Relaxed structures: Pca21 HfO2(110) on Ia-3 Lu2O3(110)

2 cells of HfO2(110) on 1 of Lu2O3(110), with [1-1-1] along [1-1-1]; the film is strained by +1.6% and +0.0% in the plane and −0.3% along its normal. The learned potential PET-MAD placed the film on the substrate, for up to three pairs of terminations. DFT then relaxed up to 6 Å on each side of the interface, with the rest of the substrate held and the rest of the film rigid, and the same atoms of each slab alone.

The interface (40 Hf, 40 Lu and 140 O atoms), relaxed in r2SCAN+rVV10:
220
Lattice="8.8676 0 0 -2.9559 8.3605 0 0 0 48" pbc="T T F"
O 4.967 0.748 6.608
O 5.231 7.742 6.609
Lu 1.667 4.94 6.681
O 3.803 4.956 6.686
O -0.438 5.33 6.776
Lu 4.214 2.812 6.873
O 1.951 2.932 6.95
Lu -1.708 7.018 6.893
O 6.278 3.157 7
Lu 7.052 1.133 7.053
Lu 4.241 6.384 8.187
O -0.742 8.266 8.218
O 1.949 6.173 8.348
Lu -1.437 4.136 8.438
O -0.464 2.188 8.503
Lu 1.444 8.334 8.521
O 6.373 6.112 8.616
Lu 1.635 1.945 8.819
O 6.568 0.085 8.878
O 3.904 2.103 8.863
O 6.369 3.146 10.228
O 3.954 5.439 10.201
Lu -1.287 7.152 10.18
O -0.446 5.077 10.322
Lu 7.564 1.327 10.391
Lu 1.678 5.506 10.413
O 1.973 3.367 10.481
O 0.82 0.745 10.578
Lu 4.249 3.291 10.629
O 0.807 7.6 10.564
O 3.788 8.356 11.902
Lu 7.194 4.319 11.982
O -2.252 6.504 11.987
O 3.659 1.77 12.137
Lu 1.478 2.09 12.222
Lu 4.434 6.27 12.222
O -0.704 2.41 12.307
O 5.079 4.185 12.542
O 2.252 6.037 12.457
Lu 1.674 8.222 12.462
Lu 7.586 0.906 13.792
O 2.123 3.41 13.868
O -0.832 4.946 13.876
O 0.971 0.819 13.953
Lu 4.238 2.858 14.032
Lu -1.674 7.038 14.032
O 0.449 7.459 14.111
O 5.463 1.048 14.196
O 4.941 7.134 14.188
Lu 1.282 5.364 14.272
O 5.208 4.094 15.523
O 7.896 2.046 15.607
Lu 1.282 2.229 15.602
Lu 4.434 0 15.842
Lu -1.478 4.18 15.842
O 2.507 6.411 15.757
O 3.405 1.95 15.927
Lu 4.63 6.132 16.082
O -1.985 6.315 16.077
O 0.703 4.267 16.162
Lu 4.63 2.997 17.413
O 0.971 1.226 17.497
O 0.449 7.312 17.489
O 5.463 0.901 17.574
Lu 7.586 1.322 17.652
Lu 1.674 5.503 17.652
O 4.941 7.541 17.732
O 6.744 3.414 17.808
O 3.788 4.951 17.816
Lu -1.674 7.454 17.893
O 0.843 4.189 19.146
Lu 4.22 0.14 19.232
O 3.653 2.327 19.217
Lu 1.473 2.101 19.432
O 6.616 5.937 19.372
Lu 4.434 6.261 19.49
O 2.256 6.597 19.563
O 8.165 1.853 19.69
Lu -1.268 4.032 19.702
O 2.109 0.009 19.783
Lu 1.691 5.111 21.069
O 5.085 7.556 21.147
O 4.972 0.76 21.152
O 3.913 5.009 21.238
Lu 4.223 2.87 21.252
O 6.362 3.261 21.348
Lu -1.668 7.001 21.256
O 1.944 2.963 21.381
O -0.421 5.2 21.424
Lu 7.11 1.142 21.467
O -0.808 8.214 22.822
O 1.958 6.145 23.044
Lu 4.268 6.423 22.981
O -0.605 2.076 23.097
Lu -1.423 4.126 23.087
O 6.453 6.045 23.099
O 6.512 0.099 23.237
Lu 1.562 1.905 23.191
Lu 4.404 0.042 23.272
O 3.854 2.176 23.279
O 1.968 3.317 24.694
O 6.196 3.578 24.686
Hf -1.591 7.16 24.671
O 3.809 5.135 24.831
O 5.132 7.36 24.766
Hf 7.455 0.956 24.925
O -0.512 5.139 24.877
O 0.893 0.836 24.99
Hf 1.584 5.403 25.013
O 0.444 7.494 24.994
Hf 4.284 3.123 25.063
O 5.326 1.141 25.293
O -0.646 2.577 26.038
O 2.485 6.834 26.138
Hf 4.457 6.329 26.544
Hf 1.359 2.143 26.551
Hf 7.201 4.233 26.575
O -2.228 6.334 26.569
Hf 4.199 0.082 26.705
O 3.497 2.243 26.746
O 7.449 0.101 26.874
O 5.129 4.235 26.909
O 1.444 4.34 26.866
O 2.169 0.163 27.067
O 5.248 0.979 28.3
O -0.689 5.136 28.257
O 0.506 1.874 28.363
O 6.842 2.968 28.418
O 3.517 5.966 28.352
O 0.945 7.132 28.442
Hf -1.282 7.172 28.526
Hf 4.624 3.009 28.577
Hf 7.465 0.975 28.688
Hf 1.57 5.138 28.703
O 2.714 3.401 29.139
O 5.667 7.547 29.078
O 2.459 0.457 29.695
O 5.42 4.634 29.673
Hf -1.433 4.128 30.133
Hf 1.523 8.308 30.133
Hf 1.424 2.109 30.258
Hf 4.38 6.29 30.258
O 6.585 0.018 30.394
O 0.673 4.199 30.394
O -0.706 2.04 30.516
O 4.65 2.057 30.483
O -1.262 6.237 30.483
O 2.25 6.22 30.516
O 2.43 2.956 31.917
O 6.57 3.832 31.949
O 5.386 7.136 31.917
O 0.658 8.012 31.949
O 1.052 0.796 32.039
O 4.008 4.976 32.039
Hf 7.7 0.802 32.175
Hf 1.788 4.982 32.175
Hf 4.647 2.965 32.3
Hf -1.264 7.145 32.3
O 5.804 1.241 32.778
O -0.108 5.421 32.778
O -0.37 2.476 33.256
O 2.586 6.657 33.256
Hf 1.643 1.953 33.739
Hf 4.599 6.133 33.739
Hf -1.412 4.114 33.864
Hf 1.544 8.295 33.864
O 3.749 2.024 34.001
O -2.163 6.204 34.001
O 5.326 4.045 34.122
O 1.814 4.062 34.089
O -0.586 8.226 34.122
O 4.77 8.243 34.089
O 5.506 0.781 35.524
O -0.406 4.961 35.524
O 0.778 1.657 35.555
O 7.083 2.801 35.645
O 3.734 5.837 35.555
O 1.172 6.982 35.645
Hf 4.864 2.807 35.781
Hf -1.048 6.988 35.781
Hf 7.723 0.79 35.906
Hf 1.811 4.971 35.906
O 2.968 3.246 36.384
O 5.924 7.426 36.384
O 2.709 0.295 36.87
O 5.665 4.475 36.87
Hf -1.158 3.963 37.295
Hf 1.798 8.143 37.295
Hf 1.631 1.932 37.44
Hf 4.587 6.112 37.44
O 0.922 4.023 37.604
O 3.878 8.204 37.604
O 4.889 1.891 37.713
O -1.023 6.071 37.713
O -0.472 1.881 37.757
O 2.484 6.061 37.757
O 2.672 2.74 39.111
O 6.83 3.592 39.12
O 5.628 6.92 39.111
O 0.918 7.772 39.12
O 1.248 0.639 39.234
O 4.204 4.819 39.234
Hf 7.935 0.607 39.559
Hf 4.85 2.811 39.578
Hf 2.023 4.787 39.559
Hf -1.062 6.991 39.578
O 6.004 1.053 39.973
O 0.092 5.233 39.973
Hf 1.954 1.81 40.833
O -0.229 2.19 40.814
Hf 4.91 5.99 40.833
O 2.727 6.37 40.814
Hf -1.29 3.988 40.867
Hf 1.666 8.168 40.867
O 3.986 1.799 41.131
O -1.926 5.979 41.131
O 1.937 3.736 41.282
O 5.597 3.929 41.319
O 4.893 7.916 41.282
O -0.315 8.11 41.319

The strained slab of Pca21 HfO2(110) alone (40 Hf and 80 O atoms), relaxed in r2SCAN+rVV10:
120
Lattice="8.8676 0 0 -2.9559 8.3605 0 0 0 30.24" pbc="T T F"
O 2.215 3.187 6.828
O 5.17 7.367 6.827
O 6.223 3.838 6.862
O 0.311 8.019 6.862
O 0.759 0.949 7.02
O 3.715 5.129 7.02
Hf 7.531 0.897 7.274
Hf 4.399 3.222 7.311
Hf 1.62 5.078 7.274
Hf -1.513 7.402 7.311
O 5.486 1.287 7.36
O -0.425 5.467 7.359
O -0.62 2.603 8.169
O 2.336 6.783 8.169
Hf 4.228 0.092 8.59
Hf 1.42 2.105 8.566
Hf 7.184 4.273 8.589
Hf 4.376 6.286 8.566
O 3.525 2.168 8.914
O 6.481 6.348 8.913
O 2.089 0.026 9.035
O 7.418 0.055 9.022
O 1.506 4.235 9.022
O 5.045 4.206 9.035
O 5.272 0.948 10.384
O 0.541 1.837 10.432
O -0.639 5.128 10.384
O 3.497 6.017 10.432
O 6.83 2.974 10.541
O 0.918 7.154 10.54
Hf 4.617 2.951 10.7
Hf -1.295 7.131 10.7
Hf 7.462 0.993 10.844
Hf 1.551 5.173 10.844
O 2.723 3.43 11.282
O 5.679 7.611 11.282
O 2.463 0.468 11.769
O 5.418 4.649 11.769
Hf -1.44 4.123 12.233
Hf 1.515 8.303 12.233
Hf 1.417 2.105 12.358
Hf 4.372 6.285 12.358
O 6.577 0.014 12.494
O 0.665 4.194 12.494
O -0.714 2.036 12.616
O 4.642 2.053 12.583
O -1.269 6.233 12.583
O 2.242 6.216 12.616
O 2.422 2.951 14.017
O 6.562 3.828 14.049
O 5.378 7.132 14.017
O 0.65 8.008 14.049
O 1.044 0.792 14.139
O 4 4.972 14.139
Hf 7.692 0.798 14.274
Hf 1.781 4.978 14.274
Hf 4.64 2.961 14.4
Hf -1.272 7.141 14.4
O 5.796 1.237 14.878
O -0.116 5.417 14.878
O -0.378 2.472 15.356
O 2.578 6.652 15.356
Hf 1.635 1.948 15.839
Hf 4.591 6.129 15.839
Hf -1.419 4.11 15.964
Hf 1.537 8.29 15.964
O 3.741 2.019 16.1
O -2.171 6.2 16.1
O 5.318 4.041 16.222
O 1.806 4.058 16.189
O -0.594 8.221 16.222
O 4.762 8.238 16.189
O 5.498 0.776 17.624
O -0.413 4.957 17.624
O 0.77 1.653 17.655
O 7.076 2.797 17.745
O 3.726 5.833 17.655
O 1.164 6.977 17.745
Hf 4.856 2.803 17.881
Hf -1.055 6.983 17.881
Hf 7.716 0.786 18.006
Hf 1.804 4.966 18.006
O 2.96 3.242 18.484
O 5.916 7.422 18.484
O 2.701 0.29 18.97
O 5.657 4.471 18.97
Hf -1.166 3.958 19.395
Hf 1.79 8.139 19.395
Hf 1.623 1.928 19.54
Hf 4.579 6.108 19.54
O 0.914 4.019 19.704
O 3.87 8.199 19.704
O 4.881 1.887 19.813
O -1.03 6.067 19.813
O -0.48 1.876 19.857
O 2.476 6.057 19.857
O 2.664 2.735 21.211
O 6.822 3.588 21.22
O 5.62 6.915 21.211
O 0.91 7.768 21.22
O 1.24 0.634 21.334
O 4.196 4.815 21.334
Hf 7.927 0.603 21.659
Hf 4.842 2.807 21.678
Hf 2.015 4.783 21.659
Hf -1.07 6.987 21.678
O 5.996 1.049 22.073
O 0.084 5.229 22.073
Hf 1.946 1.805 22.933
O -0.236 2.186 22.914
Hf 4.902 5.985 22.933
O 2.72 6.366 22.914
Hf -1.298 3.984 22.967
Hf 1.658 8.164 22.967
O 3.978 1.795 23.231
O -1.934 5.975 23.231
O 1.929 3.731 23.382
O 5.589 3.925 23.419
O 4.885 7.912 23.382
O -0.322 8.105 23.419

The interface (40 Hf, 40 Lu and 140 O atoms), relaxed in r2SCAN+rVV10:
220
Lattice="8.8676 0 0 -2.9559 8.3605 0 0 0 50.4" pbc="T T F"
O 0.826 4.126 7.396
O 3.718 2.289 7.48
Lu 4.181 0.213 7.627
O 6.438 5.718 7.619
O 2.374 6.754 7.637
Lu 1.488 2.146 7.801
Lu 4.46 6.322 7.837
O 2.187 0.006 8.02
O 8.203 1.874 7.988
Lu -1.201 4.028 7.978
Lu 1.667 5.172 9.068
O 5.08 7.588 9.35
O 5.077 0.771 9.408
O 3.911 5.049 9.379
Lu -1.661 7.018 9.398
Lu 4.254 2.891 9.483
O 6.369 3.281 9.646
O -0.438 5.22 9.635
Lu 7.225 1.225 9.742
O 1.996 2.998 9.678
O -0.718 8.261 10.998
O 1.968 6.208 11.076
Lu 4.228 6.411 11.125
O -0.435 2.232 11.271
Lu -1.466 4.191 11.342
O 6.359 6.129 11.418
Lu 1.472 8.357 11.357
Lu 1.685 1.959 11.57
O 3.935 2.155 11.577
O 6.63 0.071 11.682
Lu -1.282 7.177 12.928
O 6.361 3.132 13.004
O 3.927 5.407 13.012
O -0.449 5.082 13.089
Lu 7.586 1.322 13.168
O 1.985 3.361 13.247
Lu 1.674 5.503 13.168
O 0.832 0.77 13.332
O 0.832 7.595 13.324
Lu 4.238 3.274 13.408
Lu 7.194 4.319 14.738
O -2.252 6.504 14.743
O 3.788 8.356 14.658
O 3.659 1.77 14.893
Lu 1.478 2.09 14.978
Lu 4.434 6.27 14.978
O -0.704 2.41 15.063
O 2.252 6.037 15.213
Lu 1.674 8.222 15.218
O 5.079 4.185 15.298
Lu 7.586 0.906 16.548
O 2.123 3.41 16.624
O -0.832 4.946 16.632
O 0.971 0.819 16.709
Lu 4.238 2.858 16.788
Lu -1.674 7.038 16.788
O 4.941 7.134 16.944
O 0.449 7.459 16.867
O 5.463 1.048 16.952
Lu 1.282 5.364 17.028
O 5.208 4.094 18.279
O 7.896 2.046 18.363
Lu 1.282 2.229 18.358
O 2.507 6.411 18.513
Lu 4.434 0 18.598
Lu -1.478 4.18 18.598
O 3.405 1.95 18.683
Lu 4.63 6.132 18.838
O -1.985 6.315 18.833
O 0.703 4.267 18.918
O 0.975 1.192 20.217
Lu 4.638 2.988 20.17
O 5.463 0.894 20.342
O 0.446 7.343 20.265
Lu 7.585 1.302 20.382
Lu 1.667 5.521 20.425
O 6.753 3.407 20.549
O 4.939 7.527 20.484
O 3.773 4.938 20.555
Lu -1.677 7.44 20.655
O 0.828 4.205 21.945
Lu 4.243 0.147 22.014
O 3.704 2.331 22
Lu 1.506 2.1 22.14
O 6.616 5.954 22.148
Lu 4.39 6.253 22.194
O 2.235 6.609 22.275
O 8.183 1.809 22.398
Lu -1.279 4.03 22.424
O 2.13 0.015 22.571
O 3.822 5.04 23.922
Lu 1.586 5.07 23.907
O 5.045 7.488 23.857
O 6.349 3.251 23.97
Lu -1.701 7.075 24.042
O 5.011 0.824 24.052
O 1.978 2.815 24.068
Lu 4.226 2.929 24.117
Lu 7.22 1.144 24.209
O -0.612 5.217 24.27
O 2.192 6.717 25.16
O -0.479 2.506 25.361
Hf 4.234 6.249 25.61
Hf 7.129 4.157 25.762
O -0.696 8.165 25.755
Hf 4.317 0.004 25.884
O 6.352 6.267 25.935
O 3.586 2.046 26.005
Hf 1.524 2.393 26.028
O 1.493 4.356 26.042
O 5.045 4.135 26.051
O 4.117 8.343 26.083
O -0.716 5.087 27.407
O 5.181 0.91 27.525
O 3.422 5.9 27.493
O 0.465 1.558 27.556
O 6.79 2.891 27.595
Hf -1.373 7.111 27.605
O 0.867 7.104 27.63
Hf 4.567 2.938 27.691
Hf 7.398 0.856 27.862
Hf 1.478 5.147 27.882
O 2.524 3.207 28.109
O 5.6 7.488 28.295
O 2.391 0.388 28.781
O 5.339 4.568 28.831
Hf 7.353 4.082 29.288
Hf 1.429 8.267 29.316
Hf 1.321 1.997 29.436
Hf 4.314 6.216 29.398
O 0.611 4.125 29.54
O 4.525 2.014 29.643
O -1.323 6.182 29.603
O 3.551 8.314 29.565
O 8.082 1.985 29.699
O 2.19 6.15 29.687
O 2.35 2.881 31.075
O 6.489 3.757 31.106
O 5.306 7.061 31.075
O 0.577 7.938 31.106
O 0.971 0.722 31.196
O 3.927 4.902 31.196
Hf 7.62 0.728 31.332
Hf 1.708 4.908 31.332
Hf 4.567 2.891 31.457
Hf -1.345 7.071 31.457
O 5.723 1.166 31.935
O -0.189 5.347 31.935
O -0.451 2.402 32.414
O 2.505 6.582 32.414
Hf 1.563 1.878 32.897
Hf 4.519 6.058 32.897
Hf 7.376 4.04 33.022
Hf 1.464 8.22 33.022
O 3.668 1.949 33.158
O 1.734 3.988 33.247
O 6.624 6.13 33.158
O 4.69 8.168 33.247
O 5.245 3.971 33.28
O -0.666 8.151 33.28
O 5.426 0.706 34.681
O 0.697 1.583 34.713
O -0.486 4.886 34.681
O 3.653 5.763 34.713
O 7.003 2.727 34.803
O 1.091 6.907 34.803
Hf 4.784 2.733 34.938
Hf -1.128 6.913 34.938
Hf 7.643 0.716 35.064
Hf 1.731 4.896 35.064
O 2.887 3.172 35.542
O 5.843 7.352 35.542
O 2.625 0.227 36.02
O 5.581 4.407 36.02
Hf -1.273 3.883 36.503
Hf 1.683 8.064 36.503
Hf 1.584 1.865 36.628
Hf 4.54 6.045 36.628
O 0.833 3.954 36.764
O 3.788 8.135 36.764
O -0.546 1.796 36.886
O 4.81 1.813 36.853
O -1.102 5.993 36.853
O 2.409 5.976 36.886
O 2.582 2.725 38.29
O 6.741 3.597 38.336
O 5.538 6.905 38.29
O 0.829 7.777 38.336
O 1.222 0.546 38.403
O 4.178 4.726 38.403
Hf 7.857 0.581 38.521
Hf 1.945 4.761 38.521
Hf 4.867 2.722 38.64
Hf -1.044 6.903 38.64
O 6.007 1.016 39.207
O 0.095 5.196 39.207
O -0.189 2.264 39.603
O 2.767 6.445 39.603
Hf 1.805 1.712 40.091
Hf 4.76 5.892 40.091
O 3.928 1.773 40.367
Hf -1.208 3.823 40.422
O -1.984 5.954 40.367
Hf 1.747 8.003 40.422
O 2.081 3.847 40.461
O 5.489 3.841 40.539
O -0.423 8.021 40.539
O 5.037 8.028 40.461
O 0.944 1.585 41.874
O 3.9 5.766 41.874
O 5.598 0.518 42.049
Hf 5.039 2.451 41.975
O 7.133 2.492 42.018
O -0.314 4.699 42.049
Hf -0.873 6.631 41.975
O 1.221 6.672 42.018
Hf 8.175 0.597 42.147
Hf 2.263 4.777 42.147
O 3.487 3.308 42.914
O -2.425 7.488 42.914

The strained slab of Pca21 HfO2(110) alone (40 Hf and 80 O atoms), relaxed in r2SCAN+rVV10:
120
Lattice="8.8676 0 0 -2.9559 8.3605 0 0 0 32" pbc="T T F"
O -0.54 3 7.11
O 2.416 7.179 7.11
Hf 1.242 2.303 7.861
Hf 4.198 6.482 7.861
Hf 4.041 0 8.036
O 3.394 1.99 8.004
O 4.975 4.095 7.977
Hf 6.997 4.181 8.036
O 6.35 6.171 8.005
O -0.936 8.275 7.977
O 1.66 4.177 8.147
O 4.616 8.357 8.147
O 5.206 0.875 9.464
O -0.706 5.055 9.464
O 0.423 1.869 9.555
Hf 4.454 2.923 9.591
O 6.723 2.899 9.632
O 3.379 6.049 9.555
Hf -1.457 7.104 9.591
O 0.812 7.08 9.632
Hf 7.376 0.877 9.906
Hf 1.464 5.057 9.906
O 2.662 3.383 10.429
O 5.618 7.564 10.429
O 2.382 0.447 10.785
O 5.338 4.627 10.785
Hf 7.317 4.092 11.358
Hf 1.405 8.273 11.358
Hf 1.341 2.032 11.482
Hf 4.297 6.212 11.482
O 0.562 4.123 11.604
O 3.518 8.303 11.604
O 4.572 1.987 11.664
O 8.072 1.96 11.721
O 2.16 6.14 11.721
O -1.34 6.167 11.664
O 2.334 2.873 13.114
O 6.473 3.749 13.145
O 5.29 7.053 13.114
O 0.562 7.929 13.145
O 0.956 0.713 13.235
O 3.912 4.894 13.235
Hf 7.604 0.72 13.371
Hf 1.692 4.9 13.371
Hf 4.551 2.883 13.496
Hf -1.361 7.063 13.496
O 5.707 1.158 13.974
O -0.204 5.338 13.974
O -0.466 2.394 14.452
O 2.49 6.574 14.452
Hf 1.547 1.87 14.935
Hf 4.503 6.05 14.935
Hf 7.36 4.032 15.061
Hf 1.448 8.212 15.061
O 3.653 1.941 15.197
O 6.609 6.121 15.197
O 1.718 3.98 15.285
O 5.23 3.963 15.318
O -0.682 8.143 15.318
O 4.674 8.16 15.285
O 5.41 0.698 16.72
O -0.502 4.878 16.72
O 0.682 1.574 16.751
O 6.987 2.719 16.841
O 3.637 5.755 16.751
O 1.076 6.899 16.841
Hf 4.768 2.725 16.977
Hf -1.144 6.905 16.977
Hf 7.627 0.708 17.102
Hf 1.715 4.888 17.102
O 2.872 3.163 17.58
O 5.827 7.344 17.58
O 2.61 0.219 18.059
O 5.565 4.399 18.059
Hf -1.289 3.875 18.541
Hf 1.667 8.056 18.541
Hf 1.568 1.857 18.667
Hf 4.524 6.037 18.667
O 0.817 3.946 18.803
O 3.773 8.127 18.803
O -0.562 1.788 18.924
O 4.794 1.805 18.892
O -1.118 5.985 18.892
O 2.394 5.968 18.924
O 2.567 2.717 20.328
O 5.522 6.897 20.328
O 1.206 0.537 20.442
O 6.725 3.589 20.374
O 4.162 4.718 20.442
O 0.814 7.769 20.374
Hf 7.841 0.572 20.559
Hf 1.93 4.753 20.559
Hf 4.852 2.714 20.679
Hf -1.06 6.894 20.679
O 5.991 1.008 21.245
O 0.08 5.188 21.245
O -0.205 2.256 21.642
O 2.751 6.436 21.642
Hf 1.789 1.704 22.13
Hf 4.745 5.884 22.13
O 3.912 1.765 22.405
O -2 5.946 22.405
Hf -1.224 3.815 22.46
O 2.065 3.839 22.5
Hf 1.732 7.995 22.46
O 5.021 8.02 22.5
O 5.473 3.833 22.577
O -0.439 8.013 22.577
O 0.928 1.577 23.913
O 3.884 5.758 23.913
Hf 5.024 2.442 24.013
Hf -0.888 6.623 24.013
O 5.582 0.51 24.087
O 7.117 2.484 24.056
O -0.329 4.69 24.087
O 1.205 6.664 24.056
Hf 8.159 0.588 24.185
Hf 2.247 4.769 24.185
O 3.471 3.299 24.953
O -2.44 7.48 24.953

The interface (40 Hf, 40 Lu and 140 O atoms), relaxed in r2SCAN+rVV10:
220
Lattice="8.8676 0 0 -2.9559 8.3605 0 0 0 50.4" pbc="T T F"
O 4.967 0.748 7.484
O 5.231 7.742 7.485
Lu 1.667 4.94 7.557
O 3.803 4.956 7.562
Lu 4.214 2.812 7.749
O -0.438 5.33 7.652
O 1.951 2.932 7.826
Lu -1.708 7.018 7.77
Lu 7.052 1.133 7.93
O 6.278 3.157 7.877
Lu 4.241 6.384 9.063
O -0.742 8.266 9.094
O 1.949 6.173 9.224
Lu -1.437 4.136 9.315
O -0.464 2.188 9.379
Lu 1.444 8.334 9.398
O 6.373 6.112 9.492
Lu 1.635 1.945 9.696
O 3.904 2.103 9.739
O 6.568 0.085 9.755
O 6.369 3.146 11.105
O 3.954 5.439 11.077
Lu -1.287 7.152 11.057
O -0.446 5.077 11.198
Lu 7.564 1.327 11.268
Lu 1.678 5.506 11.29
O 1.973 3.367 11.358
O 0.807 7.6 11.441
O 0.82 0.745 11.454
Lu 4.249 3.291 11.505
O 3.788 8.356 12.779
Lu 7.194 4.319 12.859
O -2.252 6.504 12.864
O 3.659 1.77 13.014
Lu 1.478 2.09 13.099
Lu 4.434 6.27 13.099
O -0.704 2.41 13.184
O 2.252 6.037 13.334
Lu 1.674 8.222 13.339
O 5.079 4.185 13.419
Lu 7.586 0.906 14.669
O 2.123 3.41 14.745
O 0.971 0.819 14.83
O -0.832 4.946 14.753
Lu 4.238 2.858 14.909
Lu -1.674 7.038 14.909
O 0.449 7.459 14.988
O 5.463 1.048 15.073
Lu 1.282 5.364 15.149
O 4.941 7.134 15.065
O 5.208 4.094 16.399
O 7.896 2.046 16.484
Lu 1.282 2.229 16.479
O 2.507 6.411 16.634
Lu 4.434 0 16.719
Lu -1.478 4.18 16.719
O 3.405 1.95 16.804
O 0.703 4.267 17.039
Lu 4.63 6.132 16.959
O -1.985 6.315 16.954
Lu 4.63 2.997 18.289
O 0.971 1.226 18.373
O 0.449 7.312 18.365
O 5.463 0.901 18.45
Lu 7.586 1.322 18.529
Lu 1.674 5.503 18.529
O 4.941 7.541 18.608
O 6.744 3.414 18.685
O 3.788 4.951 18.693
Lu -1.674 7.454 18.769
O 0.843 4.185 20.027
Lu 4.221 0.14 20.108
O 3.643 2.332 20.101
Lu 1.476 2.095 20.315
O 6.646 5.939 20.254
Lu 4.451 6.255 20.362
O 2.26 6.601 20.43
O 8.174 1.87 20.534
Lu -1.275 4.036 20.574
O 2.108 0.007 20.685
Lu 1.699 5.09 21.91
O 4.996 0.777 22.002
O 5.154 7.543 21.985
O 3.91 4.996 22.058
Lu 4.189 2.853 22.155
O 6.332 3.265 22.223
Lu -1.636 6.998 22.166
Lu 7.128 1.135 22.255
O 1.917 2.924 22.308
O -0.432 5.169 22.327
O -0.588 8.095 23.728
O 1.965 6.143 23.829
O -0.609 2.108 23.89
Lu -1.442 4.12 23.942
Lu 4.301 6.349 23.861
O 6.607 0.038 23.958
Lu 1.565 1.786 24.118
O 6.446 6.068 24.126
Lu 1.542 8.339 24.135
O 3.807 2.082 24.172
O 3.704 4.663 25.096
O 0.547 0.373 25.388
Hf 7.45 0.949 25.593
Hf -1.281 7.097 25.614
O 6.526 3.192 25.74
O -0.421 5.015 25.652
Hf 1.663 5.189 25.657
O 1.591 3.084 25.837
Hf 4.496 2.998 25.879
O 5.316 0.954 26.046
O 4.385 7.233 26.001
O 0.783 7.251 25.96
O 6.648 6.226 27.273
O 8.249 1.524 27.415
O 3.528 2.149 27.43
O 2.467 5.505 27.432
O 2.02 0.134 27.559
Hf 7.22 4.213 27.569
O 4.964 4.315 27.58
Hf 4.254 0.11 27.656
Hf 4.392 6.336 27.746
Hf 1.358 2.151 27.753
O 0.282 3.948 28.15
O 3.194 8.026 28.306
O 6.366 2.637 28.713
O 0.512 6.799 28.738
Hf -1.486 7.307 29.19
Hf 7.434 1.008 29.326
Hf 4.372 3.174 29.251
Hf 1.555 5.193 29.35
O 5.288 7.268 29.431
O 2.259 3.091 29.467
O -1.692 5.186 29.514
O 0.682 1.095 29.57
O 4.219 1.059 29.569
O 3.658 5.247 29.626
O 6.44 0.162 30.99
O 5.256 3.466 31.021
O 0.528 4.343 30.99
O -0.655 7.646 31.021
O 7.818 2.322 31.111
O 1.906 6.502 31.111
Hf 1.17 2.316 31.247
Hf 4.126 6.496 31.247
Hf 4.223 0.153 31.372
Hf 7.178 4.333 31.372
O 3.066 1.877 31.851
O 6.022 6.057 31.851
O 0.372 0.642 32.329
O 3.328 4.822 32.329
Hf 7.227 1.165 32.812
Hf 1.315 5.346 32.812
Hf 4.37 3.184 32.937
Hf -1.542 7.364 32.937
O 5.121 1.094 33.073
O -0.791 5.274 33.073
O 1.144 3.236 33.162
O 6.5 3.253 33.195
O 0.588 7.433 33.195
O 4.1 7.416 33.162
O 8.092 1.461 34.628
O 3.364 2.337 34.596
O 2.18 5.641 34.628
O 6.32 6.518 34.596
O 1.786 0.317 34.718
O 4.742 4.497 34.718
Hf 4.006 0.311 34.853
Hf 6.962 4.491 34.853
Hf 1.147 2.328 34.979
Hf 4.103 6.508 34.979
O -0.01 4.052 35.457
O 2.946 8.232 35.457
O 6.164 2.817 35.935
O 0.252 6.997 35.935
Hf 4.151 3.34 36.418
Hf -1.761 7.521 36.418
Hf 7.206 1.178 36.543
Hf 1.294 5.359 36.543
O 2.045 3.269 36.679
O 5.001 7.449 36.679
O 0.468 1.248 36.801
O 3.98 1.23 36.768
O 3.424 5.428 36.801
O 6.936 5.411 36.768
O 6.207 0.319 38.205
O 0.295 4.499 38.205
O 7.567 2.498 38.319
O 5.004 3.627 38.251
O 1.656 6.678 38.319
O -0.908 7.807 38.251
Hf 0.932 2.463 38.436
Hf 3.888 6.643 38.436
Hf 3.922 0.321 38.555
Hf 6.878 4.501 38.555
O 2.783 2.027 39.122
O 5.738 6.207 39.122
O 0.111 0.779 39.518
O 3.067 4.959 39.518
Hf 6.985 1.332 40.006
Hf 1.073 5.512 40.006
O 4.862 1.27 40.282
Hf 4.086 3.401 40.337
O -1.05 5.45 40.282
Hf -1.826 7.581 40.337
O 0.797 3.376 40.376
O 3.753 7.557 40.376
O 6.256 3.383 40.454
O 0.345 7.563 40.454
O 7.845 1.458 41.789
O 1.934 5.638 41.789
O 1.657 0.552 41.933
Hf 3.75 0.593 41.89
O 4.613 4.732 41.933
Hf 6.706 4.773 41.89
O 3.191 2.525 41.964
O 6.147 6.705 41.964
Hf 0.614 2.447 42.062
Hf 3.57 6.627 42.062
O -0.609 3.916 42.83
O 2.346 8.096 42.83
